Relaxed structures: YRuO3

Biaxial strain was applied to YRuO3 in the (010) plane. Positive strain is tensile. The atoms and the rest of the lattice relaxed, so that the only stress is the imposed one.

YRuO3 (Pnma), spin-polarized, relaxed in PBEsol:
{"group": "Pnma", "cell": {"a": 5.818, "b": 7.496, "c": 5.119}, "sites": [["O", "4c", 0.0549, 0.75, 0.131], ["O", "8d", 0.1915, 0.5588, 0.6739], ["Ru", "4a", 0, 0, 0], ["Y", "4c", 0.0835, 0.25, 0.4665]]}

YRuO3 (Pnma), spin-polarized, relaxed in HSE06:
{"group": "Pnma", "cell": {"a": 5.835, "b": 7.522, "c": 5.184}, "sites": [["O", "4c", 0.0586, 0.75, 0.1294], ["O", "8d", 0.1876, 0.5593, 0.682], ["Ru", "4a", 0, 0, 0], ["Y", "4c", 0.0784, 0.25, 0.4695]]}

YRuO3 (Pnma), +0.8% biaxial strain in the (010) plane, spin-polarized, relaxed in PBEsol:
{"group": "Pnma", "cell": {"a": 5.865, "b": 7.437, "c": 5.159}, "sites": [["O", "4c", 0.0568, 0.75, 0.1328], ["O", "8d", 0.1915, 0.558, 0.6745], ["Ru", "4a", 0, 0, 0], ["Y", "4c", 0.0835, 0.25, 0.4672]]}

YRuO3 (Pnma), +0.8% biaxial strain in the (010) plane, spin-polarized, relaxed in HSE06:
{"group": "Pnma", "cell": {"a": 5.882, "b": 7.471, "c": 5.226}, "sites": [["O", "4c", 0.0611, 0.75, 0.1313], ["O", "8d", 0.1876, 0.5586, 0.6826], ["Ru", "4a", 0, 0, 0], ["Y", "4c", 0.0783, 0.25, 0.471]]}

YRuO3 (Pnma), +1.6% biaxial strain in the (010) plane, spin-polarized, relaxed in PBEsol:
{"group": "Pnma", "cell": {"a": 5.911, "b": 7.382, "c": 5.2}, "sites": [["O", "4c", 0.0584, 0.75, 0.1344], ["O", "8d", 0.1913, 0.5573, 0.6749], ["Ru", "4a", 0, 0, 0], ["Y", "4c", 0.0837, 0.25, 0.468]]}

YRuO3 (Pnma), +1.6% biaxial strain in the (010) plane, spin-polarized, relaxed in HSE06:
{"group": "Pnma", "cell": {"a": 5.928, "b": 7.421, "c": 5.267}, "sites": [["O", "4c", 0.0625, 0.75, 0.1325], ["O", "8d", 0.1871, 0.5578, 0.6831], ["Ru", "4a", 0, 0, 0], ["Y", "4c", 0.0785, 0.25, 0.4722]]}

YRuO3 (Pnma), +2.4% biaxial strain in the (010) plane, spin-polarized, relaxed in PBEsol:
{"group": "Pnma", "cell": {"a": 5.958, "b": 7.33, "c": 5.241}, "sites": [["O", "4c", 0.0597, 0.75, 0.1356], ["O", "8d", 0.1909, 0.5565, 0.6752], ["Ru", "4a", 0, 0, 0], ["Y", "4c", 0.0839, 0.25, 0.4689]]}

YRuO3 (Pnma), +2.4% biaxial strain in the (010) plane, spin-polarized, relaxed in r2SCAN:
{"group": "Pnma", "cell": {"a": 5.996, "b": 7.391, "c": 5.297}, "sites": [["O", "4c", 0.0644, 0.75, 0.1363], ["O", "8d", 0.1875, 0.5572, 0.6805], ["Ru", "4a", 0, 0, 0], ["Y", "4c", 0.0808, 0.25, 0.4719]]}

YRuO3 (Pnma), +2.4% biaxial strain in the (010) plane, spin-polarized, relaxed in HSE06:
{"group": "Pnma", "cell": {"a": 5.975, "b": 7.376, "c": 5.309}, "sites": [["O", "4c", 0.0638, 0.75, 0.1337], ["O", "8d", 0.1865, 0.557, 0.6835], ["Ru", "4a", 0, 0, 0], ["Y", "4c", 0.0787, 0.25, 0.4737]]}

YRuO3 (Pnma), +2.4% biaxial strain in the (010) plane, other dimensions held, spin-polarized, relaxed in PBEsol:
{"group": "Pnma", "cell": {"a": 5.958, "b": 7.496, "c": 5.241}, "sites": [["O", "4c", 0.0578, 0.75, 0.1318], ["O", "8d", 0.1919, 0.5583, 0.677], ["Ru", "4a", 0, 0, 0], ["Y", "4c", 0.0825, 0.25, 0.4693]]}

YRuO3 (Pnma), +2.4% biaxial strain in the (010) plane, other dimensions held, spin-polarized, relaxed in HSE06:
{"group": "Pnma", "cell": {"a": 5.975, "b": 7.521, "c": 5.309}, "sites": [["O", "4c", 0.0613, 0.75, 0.13], ["O", "8d", 0.1866, 0.5584, 0.6844], ["Ru", "4a", 0, 0, 0], ["Y", "4c", 0.0777, 0.25, 0.4731]]}
